Relaxed surfaces of Pd3Ni2 (I4/mmm)

Miller indices refer to the conventional cell with roughly a = 2.7 Å, c = 18.4 Å. A slab's termination, or an adsorbate's site, needn't be the most stable one. Unless it was free, the lattice is the bulk crystal's, which may come from another functional.

A (001) slab (4 Ni and 6 Pd atoms, net moment 4.6 μB), relaxed in r2SCAN with the first 4 atoms held:
10
Lattice="2.7078 0 0 0 2.7078 0 0 0 30.3271" pbc="T T F"
Pd 1.354 1.354 12.092
Pd 0 0 14.14
Pd 1.354 1.354 16.187
Ni 0 0 17.945
Pd 0 0 7.168
Ni 1.354 1.354 8.901
Ni 0 0 10.338
Ni 1.354 1.354 19.391
Pd 0 0 21.14
Pd 1.354 1.354 23.155

A (105) slab (10 Ni and 15 Pd atoms, net moment 12.8 μB), relaxed in r2SCAN:
25
Lattice="2.7078 0 0 -1.3539 11.2995 0 0 0 23.2375" pbc="T T F"
Pd 0 5.583 7.135
Ni 1.354 3.347 7.269
Pd 1.354 8.039 7.272
Pd 0 10.48 7.391
Ni 0 1.347 7.465
Pd 0 3.996 9.344
Ni 1.354 1.753 9.383
Pd 1.354 6.435 9.439
Pd 0 8.871 9.593
Ni 1.354 11.057 9.557
Ni 1.354 0.142 11.507
Pd 0 2.361 11.49
Pd 1.354 4.811 11.619
Pd 0 7.26 11.748
Ni 1.354 9.479 11.731
Pd 0 0.75 13.644
Ni 0 9.864 13.681
Pd 1.354 3.186 13.798
Pd 0 5.625 13.894
Ni 1.354 7.868 13.854
Ni 0 8.274 15.772
Pd 1.354 10.441 15.846
Pd 1.354 1.582 15.966
Ni 1.354 6.274 15.968
Pd 0 4.039 16.102

A (103) slab (10 Ni and 15 Pd atoms, net moment 13 μB), relaxed in r2SCAN:
25
Lattice="2.7078 0 0 -1.3539 9.9172 0 0 0 25.9844" pbc="T T F"
Ni 0 3.401 7.462
Pd 1.354 1.243 7.623
Pd 1.354 8.743 8.006
Pd 0 6.279 8.345
Ni 1.354 4.243 9.176
Ni 0 2.258 9.623
Pd 1.354 0.123 10.118
Pd 1.354 7.638 10.454
Pd 0 5.297 10.981
Ni 1.354 3.123 11.483
Ni 0 1.227 12.07
Pd 0 8.975 12.55
Pd 1.354 6.59 12.992
Pd 0 4.205 13.434
Ni 1.354 2.036 13.915
Ni 0 0.14 14.502
Pd 0 7.883 15.004
Pd 1.354 5.543 15.531
Pd 0 3.14 15.866
Ni 1.354 1.005 16.361
Ni 1.354 8.937 16.809
Pd 0 6.901 17.64
Pd 1.354 4.437 17.978
Pd 0 2.02 18.362
Ni 0 9.779 18.523

A (107) slab (24 Ni and 36 Pd atoms, net moment 30 μB), relaxed in r2SCAN:
60
Lattice="2.7078 0 0 0 26.2048 0 0 0 25.4985" pbc="T T F"
Pd 0 0.091 7.199
Pd 1.354 2.43 7.72
Pd 0 15.567 7.786
Ni 0 4.525 8.129
Ni 1.354 6.517 8.215
Ni 1.354 17.648 8.171
Ni 0 19.621 8.242
Pd 0 8.714 8.414
Pd 1.354 21.817 8.43
Pd 1.354 11.095 8.926
Pd 0 24.207 8.881
Pd 0 13.457 9.469
Pd 1.354 0.39 9.56
Ni 0 2.554 9.949
Ni 1.354 15.622 9.966
Ni 1.354 4.549 10.088
Ni 0 17.644 10.133
Pd 0 6.772 10.365
Pd 1.354 19.875 10.389
Pd 1.354 9.166 10.817
Pd 0 22.281 10.82
Pd 0 11.553 11.34
Pd 1.354 24.645 11.362
Ni 1.354 13.734 11.749
Ni 0 0.633 11.753
Ni 1.354 2.619 11.936
Ni 0 15.721 11.955
Pd 0 4.827 12.259
Pd 1.354 17.926 12.286
Pd 1.354 7.225 12.739
Pd 0 20.33 12.76
Pd 0 9.63 13.213
Pd 1.354 22.728 13.239
Ni 1.354 11.835 13.543
Ni 0 24.937 13.563
Ni 1.354 0.717 13.745
Ni 0 13.821 13.75
Pd 0 2.911 14.136
Pd 1.354 16.002 14.159
Pd 1.354 5.275 14.679
Pd 0 18.39 14.681
Pd 0 7.68 15.11
Pd 1.354 20.784 15.134
Ni 1.354 9.912 15.365
Ni 0 23.006 15.411
Ni 0 11.933 15.533
Ni 1.354 25.001 15.549
Pd 0 0.961 15.939
Pd 1.354 14.098 16.029
Pd 1.354 3.348 16.618
Pd 0 16.46 16.573
Pd 0 5.738 17.069
Pd 1.354 18.841 17.085
Ni 1.354 7.934 17.256
Ni 0 9.907 17.328
Ni 0 21.038 17.284
Ni 1.354 23.03 17.37
Pd 1.354 11.988 17.713
Pd 0 25.125 17.778
Pd 1.354 1.259 18.299
